Relaxed structures: Im-3m Na(110) on Fd-3m ZrW2(111)

8 cells of Na(110) on 4 of ZrW2(111), with [3-31] along [1-21]; the film is strained by +3.4% and −2.1% in the plane and −0.2% along its normal. The learned potential PET-MAD placed the film on the substrate, for up to three pairs of terminations. DFT then relaxed up to 6 Å on each side of the interface, with the rest of the substrate held and the rest of the film rigid, and the same atoms of each slab alone.

The interface (Na32W48Zr24), relaxed in r2SCAN+rVV10:
104
Lattice="0 9.3164 0 -10.7576 0 0 0 0 36" pbc="T T F"
Zr -8.057 1.557 6.559
Zr -2.679 1.557 6.559
Zr -10.747 6.216 6.559
Zr -5.368 6.216 6.559
W -10.748 0.001 7.056
W -5.369 0.001 7.056
W -8.059 4.66 7.056
W -2.68 4.66 7.056
Zr -10.744 3.105 7.543
Zr -5.365 3.105 7.543
Zr -8.055 7.763 7.543
Zr -2.676 7.763 7.543
W -9.403 0.778 9.131
W -6.721 0.78 9.135
W -4.025 0.778 9.131
W -1.343 0.78 9.135
W -8.062 3.099 9.134
W -2.683 3.099 9.134
W -9.411 5.438 9.135
W -6.714 5.436 9.131
W -4.032 5.438 9.135
W -1.335 5.436 9.131
W -10.751 7.757 9.134
W -5.372 7.757 9.134
Zr -10.755 3.104 10.793
Zr -5.376 3.104 10.793
Zr -8.066 7.763 10.793
Zr -2.687 7.763 10.793
W -8.066 1.552 11.332
W -2.687 1.552 11.332
W -10.755 6.21 11.332
W -5.377 6.21 11.332
Zr -5.379 0 11.891
Zr 0 0 11.891
Zr -8.068 4.658 11.891
Zr -2.689 4.658 11.891
W -8.068 0.007 13.546
W -2.688 0.008 13.548
W -9.408 2.334 13.536
W -6.727 2.336 13.533
W -4.03 2.333 13.538
W -1.348 2.334 13.539
W -5.377 4.671 13.536
W -0.001 4.67 13.536
W -9.419 6.995 13.544
W -6.72 6.996 13.543
W -4.035 6.995 13.548
W -1.342 6.995 13.546
Zr -5.377 0.005 15.184
Zr -0.003 0.01 15.196
Zr -8.07 4.68 15.174
Zr -2.688 4.672 15.187
W -10.75 3.115 15.711
W -5.378 3.12 15.709
W -8.073 7.778 15.735
W -2.691 7.766 15.742
Zr -8.074 1.569 16.357
Zr -2.694 1.555 16.375
Zr -5.374 6.221 16.369
Zr 0 6.229 16.371
W -5.414 1.532 17.814
W -6.76 3.915 17.838
W -1.363 3.91 17.844
W -0.012 1.548 17.867
W -9.38 3.918 17.862
W -3.99 3.876 17.892
W -8.064 6.215 17.875
W -2.702 6.167 17.911
W -1.32 8.544 17.901
W -9.448 8.603 17.921
W -6.674 8.551 17.89
W -4.061 8.567 17.911
Na -8.046 1.898 19.939
Na -10.597 6.177 19.905
Na -5.473 5.882 19.957
Na -4.357 1.415 20.61
Na -0.4 0.584 20.801
Na -2.169 3.917 20.78
Na -7.762 8.079 20.841
Na -2.905 7.63 20.853
Na -10.51 3.31 23.499
Na -7.873 5.655 23.503
Na -6.547 2.174 23.58
Na -5.245 8.101 23.643
Na -3.94 4.646 23.662
Na -1.047 6.825 23.683
Na -2.508 1.075 23.766
Na -9.233 9.202 23.812
Na -0.473 0.509 26.596
Na -4.508 1.673 26.596
Na -8.542 2.838 26.596
Na -1.818 4.002 26.596
Na -5.852 5.167 26.596
Na -9.886 6.331 26.596
Na -3.163 7.496 26.596
Na -7.197 8.661 26.596
Na -2.49 1.095 29.544
Na -6.525 2.26 29.544
Na -10.559 3.424 29.544
Na -3.835 4.589 29.544
Na -7.869 5.753 29.544
Na -1.146 6.918 29.544
Na -5.18 8.082 29.544
Na -9.214 9.247 29.544

The strained slab of Im-3m Na(110) alone (Na32), relaxed in r2SCAN+rVV10:
32
Lattice="0 9.3164 0 -10.7576 0 0 0 0 22.4" pbc="T T F"
Na -0.497 0.494 6.818
Na -4.519 1.659 6.821
Na -8.557 2.819 6.82
Na -1.827 3.998 6.831
Na -5.867 5.164 6.831
Na -9.895 6.321 6.798
Na -3.176 7.486 6.811
Na -7.207 8.649 6.824
Na -2.492 1.103 9.718
Na -6.526 2.267 9.72
Na -10.56 3.426 9.716
Na -3.837 4.603 9.726
Na -7.888 5.764 9.717
Na -1.144 6.919 9.709
Na -5.178 8.087 9.717
Na -9.217 9.262 9.715
Na -0.456 0.541 12.653
Na -4.49 1.705 12.653
Na -8.524 2.87 12.653
Na -1.801 4.034 12.653
Na -5.835 5.199 12.653
Na -9.869 6.364 12.653
Na -3.146 7.528 12.653
Na -7.18 8.693 12.653
Na -2.473 1.127 15.601
Na -6.507 2.292 15.601
Na -10.541 3.456 15.601
Na -3.818 4.621 15.601
Na -7.852 5.785 15.601
Na -1.128 6.95 15.601
Na -5.162 8.114 15.601
Na -9.197 9.279 15.601

The interface (Na32W48Zr24), relaxed in r2SCAN+rVV10:
104
Lattice="0 9.3164 0 -10.7576 0 0 0 0 35.84" pbc="T T F"
W -9.431 0.755 6.64
W -6.697 0.757 6.642
W -4.052 0.755 6.64
W -1.318 0.757 6.642
W -8.067 3.127 6.642
W -2.688 3.127 6.642
W -9.386 5.415 6.642
W -6.742 5.413 6.64
W -4.008 5.415 6.642
W -1.363 5.413 6.64
W -10.756 7.785 6.642
W -5.377 7.785 6.642
Zr -10.755 3.102 8.108
Zr -5.376 3.102 8.108
Zr -8.066 7.76 8.108
Zr -2.687 7.76 8.108
W -8.065 1.551 8.744
W -2.686 1.551 8.744
W -10.754 6.209 8.744
W -5.375 6.209 8.744
Zr -8.066 4.655 9.268
Zr -2.688 4.655 9.268
Zr -10.756 9.313 9.268
Zr -5.377 9.313 9.268
W -9.411 2.329 10.925
W -6.721 2.329 10.924
W -4.032 2.329 10.925
W -1.342 2.329 10.924
W -10.756 4.655 10.923
W -5.377 4.655 10.923
W -9.41 6.987 10.924
W -6.721 6.987 10.925
W -4.032 6.987 10.924
W -1.343 6.987 10.925
W -8.066 9.313 10.923
W -2.687 9.313 10.923
Zr -5.379 0 12.58
Zr 0 0 12.58
Zr -8.068 4.658 12.58
Zr -2.689 4.658 12.58
W -5.379 3.109 13.14
W 0 3.107 13.123
W -8.061 7.768 13.125
W -2.697 7.768 13.122
Zr -8.064 1.555 13.682
Zr -2.694 1.558 13.681
Zr -5.378 6.211 13.688
Zr 0 6.211 13.659
W -5.38 1.555 15.341
W -0.002 1.559 15.313
W -9.416 3.884 15.306
W -6.722 3.882 15.334
W -4.04 3.884 15.336
W -1.347 3.885 15.304
W -8.066 6.212 15.312
W -2.692 6.214 15.315
W -9.411 8.541 15.294
W -6.723 8.54 15.328
W -4.03 8.546 15.325
W -1.35 8.545 15.288
Zr -0.006 6.209 16.838
Zr -8.081 1.548 16.921
Zr -2.679 1.568 16.922
Zr -5.376 6.223 16.939
W -10.742 0.013 17.448
W -8.103 4.659 17.482
W -2.687 4.699 17.488
W -5.383 9.312 17.491
Zr -0.027 3.149 17.899
Zr -8.146 7.741 17.891
Zr -2.583 7.796 17.886
Zr -5.383 3.103 17.958
Na -10.524 6.068 20.089
Na -3.783 0.761 20.248
Na -8.426 2.65 20.237
Na -6.846 5.503 20.307
Na -3.957 6.412 20.411
Na -0.323 0.266 20.502
Na -2.308 3.558 20.468
Na -6.859 9.196 20.521
Na -10.658 3.32 23.202
Na -6.545 2.251 23.311
Na -1.377 6.889 23.27
Na -8.095 5.728 23.438
Na -9.236 9.156 23.424
Na -2.59 1.024 23.521
Na -4.021 4.49 23.465
Na -5.288 7.989 23.453
Na -0.597 0.454 26.322
Na -4.631 1.618 26.322
Na -8.665 2.783 26.322
Na -1.942 3.947 26.322
Na -5.976 5.112 26.322
Na -10.01 6.276 26.322
Na -3.286 7.441 26.322
Na -7.32 8.605 26.322
Na -2.614 1.04 29.271
Na -6.648 2.204 29.271
Na -10.682 3.369 29.271
Na -3.958 4.534 29.271
Na -7.992 5.698 29.271
Na -1.269 6.863 29.271
Na -5.303 8.027 29.271
Na -9.337 9.192 29.271

The interface (Na32W48Zr24), relaxed in r2SCAN+rVV10:
104
Lattice="0 9.3164 0 -10.7576 0 0 0 0 35.84" pbc="T T F"
W -10.753 0.005 6.533
W -5.374 0.005 6.533
W -8.063 4.664 6.533
W -2.685 4.664 6.533
Zr -10.748 3.108 7.014
Zr -5.369 3.108 7.014
Zr -8.059 7.766 7.014
Zr -2.68 7.766 7.014
W -9.399 0.78 8.506
W -6.726 0.781 8.51
W -4.02 0.78 8.506
W -1.348 0.781 8.51
W -8.062 3.092 8.51
W -2.683 3.092 8.51
W -9.416 5.44 8.51
W -6.71 5.438 8.506
W -4.037 5.44 8.51
W -1.331 5.438 8.506
W -10.751 7.75 8.51
W -5.372 7.75 8.51
Zr -10.755 3.103 10.163
Zr -5.376 3.103 10.163
Zr -8.066 7.762 10.163
Zr -2.687 7.762 10.163
W -8.065 1.552 10.721
W -2.686 1.552 10.721
W -10.754 6.21 10.721
W -5.376 6.21 10.721
Zr -8.067 4.655 11.254
Zr -2.688 4.655 11.254
Zr -10.756 9.313 11.254
Zr -5.377 9.313 11.254
W -8.068 0 12.916
W -2.689 0 12.916
W -9.413 2.329 12.916
W -6.724 2.329 12.916
W -4.034 2.329 12.916
W -1.345 2.329 12.916
W -5.379 4.658 12.916
W 0 4.658 12.916
W -9.413 6.987 12.916
W -6.724 6.987 12.916
W -4.034 6.987 12.916
W -1.345 6.987 12.916
Zr -8.07 4.65 14.558
Zr -2.69 4.655 14.563
Zr -5.38 9.311 14.567
Zr 0 9.31 14.568
W -5.38 3.096 15.104
W -0.001 3.097 15.106
W -8.069 7.753 15.105
W -2.69 7.759 15.106
Zr -5.379 6.209 15.642
Zr -0.002 6.206 15.648
Zr -8.07 1.546 15.653
Zr -2.69 1.553 15.65
W -10.749 1.525 17.312
W -5.392 1.526 17.316
W -9.394 3.88 17.309
W -6.75 3.879 17.297
W -4.022 3.9 17.309
W -1.365 3.901 17.318
W -8.073 6.162 17.272
W -2.691 6.191 17.303
W -9.431 8.533 17.327
W -6.71 8.538 17.323
W -4.054 8.558 17.317
W -1.324 8.554 17.323
Zr -8.074 1.502 18.724
Zr -2.689 1.571 18.701
Zr -5.386 6.216 18.694
Zr -0.002 6.203 18.716
Na -2.779 4.608 20.247
Na -10.677 0.043 20.298
Na -5.394 0.016 20.316
Na -8.062 7.21 20.345
Na -2.646 7.732 20.316
Na -10.459 3.34 20.384
Na -5.841 3.342 20.364
Na -2.699 1.665 22.075
Na -5.652 6.163 22.819
Na -7.543 0.292 23.05
Na -10.354 7.101 23.053
Na -8.479 4.031 23.173
Na -1.953 4.775 23.493
Na -0.071 1.443 23.634
Na -5.075 2.66 23.695
Na -3.231 8.267 23.682
Na -9.327 0.845 26.325
Na -2.604 2.009 26.325
Na -6.638 3.174 26.325
Na -10.672 4.338 26.325
Na -3.948 5.503 26.325
Na -7.982 6.667 26.325
Na -1.259 7.832 26.325
Na -5.293 8.996 26.325
Na -7.31 0.266 29.273
Na -0.586 1.431 29.273
Na -4.62 2.596 29.273
Na -8.655 3.76 29.273
Na -1.931 4.925 29.273
Na -5.965 6.089 29.273
Na -9.999 7.254 29.273
Na -3.276 8.418 29.273
